Relaxed surfaces of Hf3NC2 (P-3m1)

Miller indices refer to the conventional cell with roughly a = 3.3 Å, c = 8.0 Å. A slab's termination, or an adsorbate's site, needn't be the most stable one. Unless it was free, the lattice is the bulk crystal's, which may come from another functional.

A (10-12) slab (10 C, 15 Hf and 5 N atoms), relaxed in r2SCAN:
30
Lattice="3.2576 0 0 0 9.7728 0 0 0 24.2626" pbc="T T F"
C 1.629 4.866 7.494
N 1.629 1.61 7.577
Hf 0 3.279 7.624
Hf 0 6.508 7.613
C 1.629 8.195 7.554
Hf 0 9.758 7.668
N 0 0.004 9.781
C 0 3.23 9.783
C 0 6.542 9.822
Hf 1.629 1.675 9.881
Hf 1.629 4.888 9.867
Hf 1.629 8.096 9.866
Hf 0 0.032 12.14
C 1.629 1.597 12.119
Hf 0 3.258 12.131
C 1.629 4.919 12.143
Hf 0 6.484 12.123
N 1.629 8.144 12.131
Hf 1.629 1.628 14.396
Hf 1.629 4.841 14.381
Hf 1.629 8.193 14.396
C 0 9.747 14.441
C 0 3.286 14.48
N 0 6.512 14.481
Hf 0 0.008 16.65
Hf 0 3.237 16.638
Hf 0 6.531 16.595
N 1.629 4.906 16.685
C 1.629 8.093 16.709
C 1.629 1.649 16.769

A (10-13) slab (24 C, 36 Hf and 12 N atoms), relaxed in r2SCAN:
72
Lattice="6.5151 0 0 1.6288 11.632 0 0 0 26.6118" pbc="T T F"
N 6.519 3.088 7.627
Hf 1.539 4.441 7.901
Hf 4.979 4.438 7.907
C 3.26 5.973 8.083
C 6.516 5.97 8.17
Hf 1.638 7.548 8.579
Hf 4.88 7.55 8.575
C 6.517 9.173 8.836
C 3.258 9.168 8.858
Hf 1.63 10.664 9.259
Hf 4.887 10.666 9.27
N 1.649 0.622 9.484
N 4.868 0.621 9.499
Hf 6.516 2.26 9.559
Hf 3.258 2.198 9.808
C 1.634 3.842 10.014
C 4.883 3.841 10.011
Hf 3.257 5.44 10.409
Hf 6.517 5.474 10.457
C 1.631 7.101 10.739
C 4.885 7.098 10.741
Hf 3.258 8.612 11.092
Hf 6.517 8.623 11.097
N 1.626 10.274 11.342
N 4.89 10.26 11.347
Hf 1.606 0.275 11.76
Hf 4.912 0.281 11.76
C 3.257 1.803 11.949
C 6.516 1.8 11.979
Hf 1.614 3.407 12.303
Hf 4.9 3.407 12.313
C 3.261 5.033 12.661
C 6.512 5.029 12.674
Hf 1.631 6.573 12.96
Hf 4.885 6.574 12.963
N 3.26 8.21 13.309
N 6.513 8.212 13.303
Hf 4.887 9.848 13.648
Hf 1.627 9.849 13.652
C 3.261 11.393 13.938
C 6.512 11.389 13.951
Hf 3.244 1.383 14.299
Hf 6.53 1.383 14.309
C 1.628 2.99 14.633
C 4.887 2.987 14.662
Hf 3.232 4.509 14.852
Hf 6.538 4.515 14.852
N 1.631 6.148 15.27
N 4.883 6.162 15.264
Hf 3.256 7.799 15.515
Hf 6.515 7.81 15.52
C 1.626 9.321 15.873
C 4.888 9.324 15.871
Hf 3.256 10.948 16.155
Hf 6.515 10.982 16.203
C 3.261 0.949 16.6
C 6.51 0.948 16.598
Hf 4.886 2.592 16.804
Hf 1.628 2.53 17.053
N 3.276 4.169 17.113
N 6.495 4.168 17.128
Hf 4.885 5.756 17.342
Hf 1.628 5.758 17.352
C 3.255 7.249 17.775
C 6.515 7.254 17.754
Hf 1.619 8.874 18.033
Hf 4.893 8.872 18.037
C 3.257 10.452 18.442
C 6.513 10.449 18.528
Hf 0.09 0.35 18.711
Hf 3.165 0.352 18.705
N 1.625 1.702 18.985
